Relaxed point defects in ZnSbAlTe (P3m1)

Each is one defect in a periodic cell, named by the atoms that it adds and removes. Nearby atoms may have rearranged, and its site needn't be the most stable one. Unless it was free, the lattice is the bulk crystal's, which may come from another functional.

One Sb vacancy (Al21Sb20Te21Zn21, charge -4, atomic moments summing to 0.4 μB), relaxed in r2SCAN+rVV10:
83
Lattice="8.6682 7.5068 0 10.8352 -3.7534 0 4.3341 0 -21.1826" pbc="T T T"
Zn 4.353 0.005 -21.168
Zn 8.691 0.001 -21.178
Zn 13.035 -0.005 -21.15
Zn 10.849 3.753 -21.175
Zn 15.178 3.759 -21.168
Zn 19.521 3.763 -21.178
Sb 4.368 -0.002 -18.564
Sb 8.699 -0.004 -18.572
Sb 17.362 -0.005 -18.588
Sb 10.854 3.747 -18.566
Sb 15.192 3.765 -18.561
Sb 19.529 3.752 -18.571
Sb 13.057 -0.012 -18.538
Al 17.357 2.504 -17.661
Al 10.865 6.262 -17.653
Al 15.231 -1.26 -17.595
Al 10.869 -1.243 -17.646
Al 8.681 2.506 -17.641
Al 13.027 2.511 -17.65
Al 15.201 6.276 -17.615
Sb 10.861 -1.249 -14.971
Sb 8.608 2.467 -14.977
Sb 13.022 2.507 -14.976
Sb 17.349 2.49 -14.992
Sb 10.864 6.256 -14.979
Sb 15.309 -1.321 -14.909
Sb 6.54 -1.136 -14.947
Al 13.059 -2.474 -14.081
Al 15.175 1.215 -14.087
Al 10.817 1.296 -14.091
Al 8.693 4.985 -14.087
Al 13.073 5.036 -14.088
Al 17.325 5.007 -14.083
Al 6.592 1.274 -13.515
Sb 13.192 -2.574 -11.407
Sb 15.227 1.116 -11.418
Sb 10.568 1.227 -11.429
Sb 8.477 4.909 -11.423
Sb 13.049 5.143 -11.413
Sb 17.323 5.174 -11.416
Al 7.72 0.444 -11.14
Al 6.418 2.872 -11.036
Al 5.062 0.373 -10.837
Al 10.815 3.808 -10.75
Al 12.883 0.009 -10.743
Al 15.203 3.709 -10.744
Al 19.507 3.753 -10.729
Te 8.601 0.013 -8.128
Te 6.469 3.721 -8.112
Te 4.35 0.005 -8.048
Te 12.969 -0.014 -8.002
Te 10.785 3.746 -8.008
Te 15.165 3.759 -8
Te 19.483 3.752 -7.998
Zn 10.721 -1.198 -7.162
Zn 17.31 2.421 -7.158
Zn 8.564 2.453 -7.152
Zn 12.979 2.513 -7.166
Zn 10.863 6.275 -7.163
Zn 6.51 -1.19 -7.113
Zn 4.366 2.492 -7.134
Te 6.499 -1.253 -4.473
Te 10.826 -1.252 -4.505
Te 4.332 2.501 -4.488
Te 8.664 2.5 -4.501
Te 12.996 2.498 -4.512
Te 17.333 2.496 -4.5
Te 10.835 6.254 -4.507
Zn 8.665 -2.503 -3.581
Zn 12.998 -2.494 -3.589
Zn 6.506 1.261 -3.569
Zn 10.829 1.256 -3.591
Zn 15.165 1.257 -3.586
Zn 8.667 5.003 -3.588
Zn 12.999 5.003 -3.588
Te 8.689 -2.507 -0.965
Te 2.184 1.244 -0.971
Te 6.531 1.241 -0.952
Te 10.847 1.253 -0.971
Te 15.182 1.254 -0.968
Te 8.679 5.006 -0.968
Te 13.013 4.997 -0.971
Zn 13.011 0.002 -0.01

One Zn vacancy (Al21Sb21Te21Zn20, charge -2), relaxed in r2SCAN+rVV10:
83
Lattice="8.6682 7.5068 0 10.8352 -3.7534 0 4.3341 0 -21.1826" pbc="T T T"
Sb 4.337 -0.002 -18.623
Sb 8.672 -0.006 -18.615
Sb 13.006 -0.003 -18.623
Sb 17.335 -0.003 -18.617
Sb 15.172 3.749 -18.616
Sb 10.836 3.751 -18.613
Sb 19.505 3.751 -18.625
Al 10.84 -1.247 -17.729
Al 15.169 -1.246 -17.727
Al 8.667 2.507 -17.728
Al 13.003 2.506 -17.727
Al 17.339 2.508 -17.728
Al 21.672 2.511 -17.728
Al 15.17 6.261 -17.729
Sb 10.838 -1.258 -15.033
Sb 15.17 -1.257 -15.032
Sb 8.662 2.498 -15.032
Sb 13.001 2.494 -15.031
Sb 17.33 2.497 -15.032
Sb 10.833 6.257 -15.031
Sb 15.17 6.254 -15.033
Al 13.005 -2.496 -14.121
Al 6.498 1.256 -14.123
Al 10.83 1.254 -14.138
Al 15.166 1.251 -14.124
Al 19.5 1.258 -14.138
Al 13.001 5.008 -14.14
Al 17.336 5.009 -14.136
Sb 10.829 1.246 -11.456
Sb 8.662 5.007 -11.457
Sb 13.002 5.004 -11.458
Sb 13.018 -2.496 -11.442
Sb 15.167 1.229 -11.444
Sb 6.482 1.258 -11.441
Sb 17.333 5.001 -11.448
Al 8.652 0.015 -10.579
Al 15.162 3.742 -10.58
Al 10.83 3.761 -10.587
Al 19.516 3.766 -10.579
Al 4.332 -0.012 -10.506
Al 12.982 0.016 -10.509
Al 6.514 3.769 -10.509
Te 13.115 -0.074 -7.909
Te 8.656 0.002 -7.933
Te 4.341 0.129 -7.902
Te 6.376 3.688 -7.909
Te 15.163 3.73 -7.93
Te 10.824 3.755 -7.937
Te 19.505 3.763 -7.934
Zn 6.412 -1.239 -7.095
Zn 10.898 -1.175 -7.092
Zn 12.97 2.406 -7.093
Zn 17.363 2.416 -7.092
Zn 8.585 2.571 -7.095
Zn 10.916 6.296 -7.098
Te 4.337 2.496 -4.654
Te 10.849 -1.26 -4.468
Te 6.501 -1.238 -4.473
Te 8.657 2.491 -4.473
Te 13.02 2.489 -4.471
Te 17.329 2.492 -4.47
Te 10.841 6.268 -4.476
Zn 8.664 -2.5 -3.606
Zn 15.175 1.123 -3.601
Zn 2.281 1.317 -3.599
Zn 6.395 1.317 -3.598
Zn 10.838 1.26 -3.6
Zn 8.677 5.005 -3.604
Zn 13.003 5.003 -3.6
Te 8.667 -2.509 -0.988
Te 6.507 1.248 -0.98
Te 10.837 1.246 -0.981
Te 15.169 1.245 -0.985
Te 2.172 1.251 -0.982
Te 8.667 5.002 -0.984
Te 12.999 5.005 -0.982
Zn 10.842 -3.744 -0.062
Zn 4.337 0.014 -0.051
Zn 8.669 0 -0.06
Zn 13.006 0.002 -0.053
Zn 15.163 3.749 -0.066
Zn 10.834 3.752 -0.052
Zn 6.495 3.752 -0.05

One Al vacancy (Al20Sb21Te21Zn21, charge -3), relaxed in r2SCAN+rVV10:
83
Lattice="8.6682 7.5068 0 10.8352 -3.7534 0 4.3341 0 -21.1826" pbc="T T T"
Sb 4.337 -0.002 -18.594
Sb 8.668 -0.004 -18.594
Sb 13.011 -0.004 -18.594
Sb 17.333 -0.003 -18.594
Sb 10.837 3.755 -18.594
Sb 15.169 3.757 -18.593
Sb 19.512 3.75 -18.591
Al 10.839 -1.243 -17.692
Al 15.171 -1.249 -17.67
Al 8.669 2.51 -17.693
Al 13.002 2.509 -17.691
Al 17.337 2.511 -17.694
Al 21.678 2.51 -17.671
Al 15.168 6.266 -17.673
Sb 10.846 -1.261 -15.014
Sb 15.169 -1.286 -14.993
Sb 8.653 2.499 -15.016
Sb 13.005 2.516 -15.015
Sb 17.335 2.5 -15.012
Sb 10.865 6.272 -14.993
Sb 15.145 6.272 -14.995
Al 15.161 1.235 -14.125
Al 10.832 1.26 -14.131
Al 8.69 5.019 -14.124
Al 17.322 5.027 -14.125
Al 12.989 -2.487 -13.991
Al 6.513 1.267 -13.994
Al 13.005 5 -14.001
Sb 13.259 -2.66 -11.353
Sb 6.232 1.095 -11.359
Sb 15.174 1.208 -11.443
Sb 10.833 1.257 -11.447
Sb 8.681 5.03 -11.44
Sb 17.304 5.002 -11.443
Sb 13.016 5.297 -11.359
Al 12.976 -0.128 -10.717
Al 8.563 0.086 -10.723
Al 6.542 3.631 -10.723
Al 10.951 3.818 -10.718
Al 15.046 3.773 -10.717
Al 19.584 3.859 -10.716
Te 4.336 -0.001 -8.157
Te 8.649 -0.007 -7.999
Te 13.014 -0.014 -7.997
Te 6.479 3.741 -8.002
Te 19.521 3.745 -7.995
Te 10.837 3.779 -7.997
Te 15.17 3.775 -7.997
Zn 6.386 -1.174 -7.107
Zn 10.828 -1.244 -7.128
Zn 4.329 2.371 -7.109
Zn 8.667 2.513 -7.14
Zn 13.003 2.507 -7.139
Zn 17.336 2.506 -7.142
Zn 10.955 6.336 -7.104
Te 6.508 -1.257 -4.477
Te 10.836 -1.253 -4.491
Te 4.336 2.512 -4.479
Te 8.667 2.496 -4.501
Te 13.003 2.505 -4.502
Te 17.335 2.497 -4.501
Te 10.83 6.251 -4.475
Zn 8.665 -2.504 -3.582
Zn 13.011 -2.495 -3.58
Zn 6.496 1.253 -3.582
Zn 10.839 1.26 -3.592
Zn 15.164 1.262 -3.58
Zn 8.668 5.002 -3.587
Zn 13.004 5.012 -3.581
Te 8.675 -2.504 -0.971
Te 6.504 1.247 -0.971
Te 15.169 1.25 -0.968
Te 2.168 1.252 -0.969
Te 10.834 1.251 -0.98
Te 8.667 5 -0.976
Te 13.005 4.997 -0.97
Zn 10.839 -3.752 -0.016
Zn 4.334 0.002 -0.019
Zn 8.671 0.007 -0.018
Zn 12.995 0.007 -0.018
Zn 6.506 3.754 -0.019
Zn 10.832 3.755 -0.018
Zn 15.175 3.758 -0.016

One Al vacancy (Al20Sb21Te21Zn21, charge -2, atomic moments summing to 0.5 μB), relaxed in r2SCAN+rVV10:
83
Lattice="8.6682 7.5068 0 10.8352 -3.7534 0 4.3341 0 -21.1826" pbc="T T T"
Sb 4.339 -0.01 -18.603
Sb 8.671 -0.01 -18.597
Sb 13.007 -0.003 -18.606
Sb 17.337 -0.003 -18.607
Sb 15.167 3.749 -18.597
Sb 19.513 3.747 -18.596
Sb 10.834 3.75 -18.597
Al 15.171 -1.251 -17.717
Al 10.845 -1.249 -17.705
Al 8.663 2.503 -17.707
Al 12.999 2.504 -17.702
Al 17.338 2.507 -17.708
Al 21.678 2.504 -17.689
Al 15.172 6.257 -17.693
Sb 10.847 -1.266 -15.019
Sb 15.167 -1.271 -15.04
Sb 8.652 2.497 -15.02
Sb 12.996 2.507 -15.021
Sb 17.335 2.496 -15.02
Sb 15.149 6.248 -15.011
Sb 10.871 6.253 -15.007
Al 13.013 -2.501 -14.056
Al 6.486 1.249 -14.072
Al 10.826 1.249 -14.135
Al 15.158 1.237 -14.138
Al 8.686 5.016 -14.135
Al 17.332 5.015 -14.131
Al 13.01 4.984 -14.009
Sb 15.145 1.243 -11.451
Sb 13.282 -2.601 -11.402
Sb 6.237 1.159 -11.417
Sb 10.772 1.256 -11.449
Sb 8.702 5 -11.448
Sb 17.358 4.986 -11.444
Sb 13.036 5.326 -11.37
Al 12.958 -0.087 -10.678
Al 8.526 0.028 -10.655
Al 6.496 3.688 -10.668
Al 10.978 3.809 -10.685
Al 15.068 3.791 -10.692
Al 19.634 3.8 -10.658
Te 4.332 0.005 -8.171
Te 8.629 -0.008 -7.969
Te 13.008 -0.006 -7.98
Te 6.474 3.743 -7.975
Te 19.53 3.744 -7.97
Te 10.844 3.783 -7.985
Te 15.17 3.775 -7.99
Zn 6.362 -1.185 -7.09
Zn 10.825 -1.239 -7.105
Zn 4.315 2.362 -7.094
Zn 8.672 2.519 -7.115
Zn 13.005 2.515 -7.106
Zn 17.331 2.509 -7.111
Zn 10.967 6.336 -7.088
Te 6.5 -1.256 -4.472
Te 10.833 -1.252 -4.484
Te 4.332 2.513 -4.476
Te 8.667 2.497 -4.491
Te 13.004 2.51 -4.484
Te 17.336 2.5 -4.486
Te 10.834 6.253 -4.47
Zn 8.661 -2.499 -3.579
Zn 13.01 -2.495 -3.575
Zn 6.492 1.255 -3.582
Zn 10.841 1.261 -3.586
Zn 15.164 1.262 -3.576
Zn 8.671 5.003 -3.583
Zn 13.002 5.017 -3.563
Te 8.677 -2.503 -0.97
Te 2.17 1.25 -0.968
Te 10.836 1.25 -0.977
Te 6.506 1.251 -0.974
Te 15.172 1.252 -0.967
Te 8.667 4.999 -0.974
Te 13.004 4.999 -0.957
Zn 0.005 0 -0.026
Zn 4.341 0.007 -0.025
Zn 8.67 0.008 -0.029
Zn 13 0.006 -0.032
Zn 6.504 3.754 -0.025
Zn 10.83 3.753 -0.023
Zn 15.177 3.76 -0.023

One interstitial Te atom (Al21Sb21Te22Zn21, charge -2), loosely relaxed in r2SCAN+rVV10:
85
Lattice="8.6682 7.5068 0 10.8352 -3.7534 0 4.3341 0 -21.1826" pbc="T T T"
Sb 17.339 -0.023 -18.656
Sb 15.157 3.699 -18.664
Sb 4.323 -0.02 -18.611
Sb 8.667 -0.028 -18.612
Sb 12.962 0.004 -18.631
Sb 10.851 3.743 -18.631
Sb 19.489 3.728 -18.605
Al 15.138 -1.239 -17.802
Al 8.681 2.495 -17.766
Al 15.16 6.2 -17.785
Al 10.824 -1.273 -17.716
Al 13 2.49 -17.703
Al 17.32 2.471 -17.743
Al 21.656 2.488 -17.726
Sb 15.103 -1.283 -15.143
Sb 8.66 2.435 -15.096
Sb 17.311 2.403 -15.062
Sb 15.145 6.116 -15.124
Sb 10.798 -1.321 -15.033
Sb 12.995 2.421 -15.012
Sb 10.793 6.186 -15.045
Al 6.432 1.156 -14.423
Al 12.984 -2.557 -14.178
Al 12.962 4.947 -14.167
Al 17.309 4.9 -14.164
Al 10.808 1.188 -14.142
Al 15.165 1.17 -14.094
Al 8.633 4.922 -14.139
Sb 6.468 1.155 -11.827
Sb 13.005 -2.578 -11.501
Sb 10.803 1.158 -11.459
Sb 8.63 4.916 -11.458
Sb 12.97 4.924 -11.493
Sb 17.309 4.894 -11.488
Sb 15.29 1.09 -11.404
Al 4.402 -0.027 -10.72
Al 13.019 -0.045 -10.677
Al 8.584 -0.078 -10.598
Al 15.115 3.642 -10.609
Al 10.799 3.687 -10.59
Al 19.526 3.68 -10.585
Al 6.651 3.473 -10.378
Te 7.789 1.627 -8.785
Te 12.97 -0.056 -7.993
Te 4.483 0.258 -8.022
Te 19.876 3.54 -7.958
Te 14.685 3.82 -7.994
Te 8.772 -1.424 -7.897
Te 10.826 3.811 -7.905
Te 17.132 0.784 -7.822
Zn 15.293 -0.944 -7.096
Zn 17.208 3.425 -7.102
Zn 11.244 6.269 -7.103
Zn 6.387 -1.18 -6.985
Zn 12.792 2.353 -7.04
Zn 11.131 -1.521 -6.914
Zn 8.453 3.237 -6.922
Te 4.351 2.608 -4.487
Te 13.009 2.56 -4.452
Te 17.351 2.697 -4.502
Te 10.897 6.329 -4.489
Te 6.495 -1.164 -4.395
Te 10.906 -1.21 -4.364
Te 8.66 2.612 -4.435
Zn 10.85 1.335 -3.593
Zn 6.485 1.361 -3.576
Zn 15.23 1.371 -3.605
Zn 8.667 5.146 -3.604
Zn 8.683 -2.393 -3.5
Zn 2.244 1.307 -3.53
Zn 13.005 5.074 -3.538
Te 6.495 1.303 -0.977
Te 10.827 1.266 -0.993
Te 15.19 1.299 -0.996
Te 8.673 5.066 -0.998
Te 8.668 -2.444 -0.917
Te 2.197 1.26 -0.939
Te 13.006 5.015 -0.949
Zn 13.021 0.039 -0.079
Zn 6.518 3.806 -0.053
Zn 10.817 3.766 -0.082
Zn 10.833 -3.714 -0.028
Zn 4.363 0.015 -0.027
Zn 8.648 0.068 -0.038
Zn 15.177 3.784 -0.024

One interstitial Te atom (Al21Sb21Te22Zn21, charge -1, atomic moments summing to 0.6 μB), relaxed in r2SCAN+rVV10:
85
Lattice="8.6682 7.5068 0 10.8352 -3.7534 0 4.3341 0 -21.1826" pbc="T T T"
Sb 4.314 -0.007 -18.612
Sb 8.665 -0.012 -18.613
Sb 12.961 0.02 -18.638
Sb 17.334 -0.017 -18.644
Sb 15.162 3.72 -18.648
Sb 19.491 3.744 -18.603
Sb 10.843 3.754 -18.626
Al 15.129 -1.227 -17.808
Al 8.676 2.508 -17.764
Al 17.324 2.481 -17.756
Al 15.154 6.226 -17.795
Al 10.824 -1.255 -17.733
Al 12.998 2.507 -17.721
Al 21.654 2.499 -17.73
Sb 10.796 -1.295 -15.052
Sb 15.077 -1.258 -15.145
Sb 17.31 2.42 -15.077
Sb 8.653 2.462 -15.087
Sb 15.134 6.156 -15.13
Sb 12.989 2.452 -15.03
Sb 10.794 6.208 -15.042
Al 6.415 1.199 -14.432
Al 12.965 -2.538 -14.182
Al 10.808 1.214 -14.169
Al 17.301 4.924 -14.228
Al 12.966 4.97 -14.173
Al 15.154 1.201 -14.128
Al 8.632 4.951 -14.145
Sb 6.419 1.166 -11.82
Sb 17.3 4.922 -11.563
Sb 12.976 -2.564 -11.493
Sb 10.817 1.189 -11.485
Sb 8.627 4.936 -11.452
Sb 12.978 4.937 -11.486
Sb 15.254 1.124 -11.433
Al 4.356 -0.024 -10.701
Al 8.588 -0.04 -10.718
Al 13.007 -0.037 -10.669
Al 10.805 3.705 -10.606
Al 15.146 3.67 -10.645
Al 19.473 3.708 -10.614
Al 6.592 3.525 -10.467
Te 7.791 1.585 -8.753
Te 8.822 -1.138 -8.041
Te 12.994 -0.038 -7.989
Te 4.411 0.168 -7.998
Te 14.918 3.782 -7.979
Te 19.697 3.616 -7.943
Te 10.916 3.812 -7.93
Te 17.15 0.568 -7.823
Zn 11.085 6.274 -7.066
Zn 6.412 -1.237 -7.02
Zn 15.239 -1.066 -7.047
Zn 12.923 2.39 -7.032
Zn 17.253 3.051 -6.995
Zn 11.101 -1.427 -6.9
Zn 8.592 3.132 -6.906
Te 4.346 2.571 -4.453
Te 10.89 6.306 -4.463
Te 6.511 -1.179 -4.434
Te 10.893 -1.216 -4.358
Te 13.027 2.543 -4.443
Te 8.684 2.584 -4.412
Te 17.359 2.635 -4.421
Zn 6.498 1.332 -3.562
Zn 10.873 1.321 -3.55
Zn 15.209 1.325 -3.554
Zn 8.698 5.103 -3.551
Zn 8.675 -2.404 -3.5
Zn 2.224 1.285 -3.51
Zn 13.031 5.058 -3.538
Te 6.499 1.299 -0.971
Te 10.838 1.273 -0.963
Te 15.183 1.289 -0.961
Te 13.014 5.019 -0.953
Te 8.681 5.058 -0.962
Te 8.665 -2.448 -0.922
Te 2.191 1.257 -0.93
Zn 13.015 0.028 -0.06
Zn 10.835 3.776 -0.057
Zn 10.828 -3.711 -0.025
Zn 4.362 0.016 -0.026
Zn 8.654 0.066 -0.043
Zn 6.518 3.802 -0.043
Zn 15.177 3.786 -0.02

One interstitial Sb atom (Al21Sb22Te21Zn21, charge +1), relaxed in r2SCAN+rVV10:
85
Lattice="8.6682 7.5068 0 10.8352 -3.7534 0 4.3341 0 -21.1826" pbc="T T T"
Sb 13.053 6.87 -18.983
Sb 8.687 -0.184 -18.668
Sb 12.839 0.006 -18.71
Sb 17.382 -0.009 -18.733
Sb 15.2 3.454 -18.653
Sb 10.769 3.694 -18.639
Sb 19.486 3.662 -18.619
Al 8.652 2.339 -17.759
Al 15.26 5.93 -17.8
Al 10.82 -1.364 -17.71
Al 12.916 2.468 -17.736
Al 10.799 6.194 -17.732
Al 17.354 2.436 -17.613
Sb 5.611 1.284 -17.425
Al 14.954 -0.399 -17.314
Sb 8.647 2.531 -15.077
Sb 15.14 6.225 -15.075
Sb 10.846 6.335 -15.054
Sb 10.794 -1.213 -15.04
Sb 12.959 2.543 -15.039
Sb 17.329 2.527 -14.95
Sb 15.074 -0.959 -14.696
Al 6.434 1.296 -14.29
Al 10.799 1.292 -14.161
Al 19.527 1.286 -14.165
Al 12.967 5.039 -14.157
Al 12.942 -2.426 -14.134
Al 17.322 5.05 -14.138
Al 15.116 1.514 -13.909
Sb 12.982 -2.48 -11.454
Sb 6.483 1.27 -11.55
Sb 10.816 1.274 -11.478
Sb 8.667 5.016 -11.481
Sb 12.993 5.036 -11.469
Sb 17.324 5.035 -11.455
Sb 15.15 1.359 -11.278
Al 4.334 0.043 -10.631
Al 8.638 0.044 -10.631
Al 12.973 0.032 -10.59
Al 17.33 0.012 -10.631
Al 10.833 3.779 -10.614
Al 19.487 3.772 -10.607
Al 15.156 3.864 -10.506
Te 4.327 0.013 -7.969
Te 8.654 -0.008 -7.975
Te 10.834 3.739 -7.96
Te 19.492 3.733 -7.954
Te 6.501 3.754 -7.971
Te 12.971 -0.005 -7.936
Te 15.16 3.799 -7.87
Zn 10.807 -1.27 -7.063
Zn 15.164 -1.236 -7.079
Zn 8.657 2.49 -7.095
Zn 10.842 6.247 -7.083
Zn 6.484 -1.201 -7.021
Zn 12.996 2.503 -7.048
Zn 17.325 2.499 -7.048
Te 10.826 -1.31 -4.474
Te 8.656 2.438 -4.514
Te 4.333 2.468 -4.489
Te 12.993 2.463 -4.462
Te 17.331 2.466 -4.462
Te 10.828 6.214 -4.493
Te 6.483 -1.278 -4.442
Zn 8.667 4.932 -3.658
Zn 8.651 -2.533 -3.582
Zn 2.174 1.214 -3.616
Zn 6.49 1.225 -3.586
Zn 10.82 1.203 -3.636
Zn 15.164 1.214 -3.594
Zn 12.981 4.966 -3.586
Te 8.67 4.859 -1.074
Te 8.645 -2.58 -0.982
Te 2.203 1.181 -1.015
Te 6.499 1.195 -0.992
Te 10.812 1.185 -1.044
Te 15.162 1.184 -0.994
Te 13.002 4.922 -0.992
Zn 8.692 7.407 -0.35
Zn 12.953 -0.057 -0.195
Zn 4.365 -0.091 -0.086
Zn 8.678 -0.058 -0.138
Zn 6.495 3.695 -0.065
Zn 10.847 3.672 -0.082
Zn 15.143 3.672 -0.049

One interstitial Sb atom (Al21Sb22Te21Zn21, charge +3), relaxed in r2SCAN+rVV10:
85
Lattice="8.6682 7.5068 0 10.8352 -3.7534 0 4.3341 0 -21.1826" pbc="T T T"
Sb 13.004 2.512 -20.287
Sb 17.385 -0.012 -18.65
Sb 8.643 -0.051 -18.645
Sb 4.32 0.038 -18.638
Sb 19.498 3.744 -18.633
Sb 10.811 3.761 -18.563
Sb 15.199 3.765 -18.574
Sb 13.004 -0.043 -18.549
Al 10.768 -1.277 -17.701
Al 15.259 -1.235 -17.7
Al 8.633 2.416 -17.709
Al 17.389 2.45 -17.705
Al 21.686 2.581 -17.705
Al 15.115 6.324 -17.699
Al 13.003 2.495 -17.426
Sb 10.84 -1.256 -15.038
Sb 15.165 -1.254 -15.037
Sb 8.669 2.499 -15.046
Sb 17.326 2.501 -15.044
Sb 10.829 6.244 -15.041
Sb 15.169 6.248 -15.039
Sb 13.001 2.502 -14.821
Al 13.002 -2.504 -14.165
Al 6.5 1.255 -14.165
Al 19.493 1.254 -14.167
Al 17.337 5.008 -14.164
Al 10.787 1.228 -14.112
Al 15.21 1.229 -14.108
Al 13 5.064 -14.108
Sb 13.001 -2.513 -11.488
Sb 6.499 1.24 -11.486
Sb 8.664 4.999 -11.49
Sb 17.336 4.994 -11.489
Sb 10.825 1.236 -11.445
Sb 15.178 1.236 -11.444
Sb 13.003 5.013 -11.442
Al 4.332 0.016 -10.609
Al 8.654 -0.01 -10.619
Al 13.001 -0.009 -10.622
Al 6.512 3.745 -10.619
Al 10.828 3.759 -10.633
Al 15.174 3.756 -10.622
Al 19.502 3.754 -10.633
Te 4.334 -0.004 -7.953
Te 8.665 -0.004 -7.967
Te 13 -0.007 -7.964
Te 6.508 3.747 -7.966
Te 10.834 3.748 -7.975
Te 15.174 3.745 -7.964
Te 19.501 3.75 -7.974
Zn 6.504 -1.253 -7.1
Zn 10.831 -1.25 -7.099
Zn 15.175 -1.249 -7.098
Zn 8.673 2.504 -7.108
Zn 12.999 2.505 -7.105
Zn 17.342 2.5 -7.098
Zn 10.83 6.253 -7.1
Te 10.841 -1.254 -4.493
Te 6.51 -1.248 -4.494
Te 4.341 2.503 -4.493
Te 8.676 2.5 -4.504
Te 12.997 2.501 -4.499
Te 17.339 2.498 -4.494
Te 10.837 6.259 -4.493
Zn 8.673 -2.496 -3.655
Zn 6.516 1.264 -3.675
Zn 10.831 1.257 -3.675
Zn 15.17 1.259 -3.666
Zn 8.674 4.997 -3.68
Zn 13.005 5.008 -3.67
Zn 13.01 -2.491 -3.638
Te 15.054 1.322 -1.053
Te 13.105 5.069 -1.055
Te 8.703 -2.635 -1.036
Te 2.186 1.248 -1.032
Te 6.472 1.245 -1.023
Te 10.85 1.212 -1.024
Te 8.655 5.046 -1.024
Zn 8.665 -0.236 -0.103
Zn 6.28 3.878 -0.118
Zn 11.035 3.871 -0.128
Zn 13.011 -0.052 -0.049
Zn 0.068 0.039 -0.035
Zn 4.291 0.02 -0.041
Zn 15.176 3.767 -0.037

One interstitial Sb atom (Al21Sb22Te21Zn21, charge -1), loosely relaxed in r2SCAN+rVV10:
85
Lattice="8.6682 7.5068 0 10.8352 -3.7534 0 4.3341 0 -21.1826" pbc="T T T"
Zn 13.028 7.469 -21.173
Sb 4.322 0.005 -18.577
Sb 8.626 0.021 -18.621
Sb 12.976 0.021 -18.615
Sb 17.321 0.02 -18.614
Sb 10.824 3.761 -18.615
Sb 15.153 3.754 -18.596
Sb 19.49 3.755 -18.603
Al 10.791 -1.22 -17.783
Al 15.147 -1.217 -17.752
Al 8.655 2.534 -17.751
Al 12.981 2.523 -17.717
Al 17.321 2.524 -17.718
Al 21.652 2.513 -17.724
Al 15.152 6.263 -17.717
Sb 10.736 -1.169 -15.116
Sb 15.118 -1.181 -15.079
Sb 8.649 2.58 -15.078
Sb 12.966 2.556 -15.029
Sb 17.302 2.559 -15.029
Sb 10.799 6.31 -15.042
Sb 15.124 6.307 -15.036
Al 12.902 -2.396 -14.283
Al 6.475 1.345 -14.244
Al 10.786 1.316 -14.167
Al 15.135 1.314 -14.154
Al 19.469 1.321 -14.15
Al 12.96 5.067 -14.136
Al 17.288 5.073 -14.149
Sb 12.911 -2.403 -11.64
Sb 6.442 1.314 -11.59
Sb 10.749 1.291 -11.483
Sb 15.124 1.315 -11.466
Sb 8.624 5.065 -11.458
Sb 17.299 5.058 -11.456
Sb 12.956 5.068 -11.448
Al 4.222 0.099 -10.661
Al 17.29 0.034 -10.628
Al 8.571 0.052 -10.551
Al 12.937 0.065 -10.64
Al 10.792 3.803 -10.623
Al 15.132 3.828 -10.585
Al 19.487 3.83 -10.596
Te 5.898 0.016 -8.307
Sb 3.198 0.324 -8.215
Te 13.056 0.193 -7.974
Te 6.507 3.666 -7.952
Te 10.746 3.7 -7.957
Te 9.093 -0.117 -7.901
Te 15.19 3.651 -7.915
Te 19.346 3.708 -7.914
Zn 15.098 -1.318 -7.097
Zn 8.645 2.343 -7.056
Zn 11.184 -1.36 -6.988
Zn 17.268 2.345 -7.031
Zn 12.923 2.612 -7.029
Zn 10.654 6.061 -6.906
Zn 7.07 -1.584 -6.78
Te 4.372 2.419 -4.486
Te 8.686 2.428 -4.453
Te 10.899 -1.334 -4.412
Te 13.014 2.443 -4.441
Te 17.357 2.42 -4.43
Te 10.833 6.162 -4.35
Te 6.573 -1.361 -4.296
Zn 15.187 1.169 -3.563
Zn 8.747 -2.604 -3.473
Zn 2.229 1.191 -3.529
Zn 6.531 1.197 -3.543
Zn 10.853 1.188 -3.549
Zn 8.665 4.919 -3.498
Zn 13.014 4.915 -3.508
Te 10.841 1.228 -0.956
Te 15.17 1.222 -0.967
Te 8.709 -2.542 -0.897
Te 2.171 1.226 -0.941
Te 6.498 1.221 -0.949
Te 8.664 4.962 -0.918
Te 13.017 4.972 -0.922
Zn 4.326 -0.015 -0.031
Zn 8.673 -0.004 -0.031
Zn 13.005 -0.01 -0.032
Zn 6.49 3.728 -0.027
Zn 10.84 3.728 -0.017
Zn 15.188 3.723 -0.023
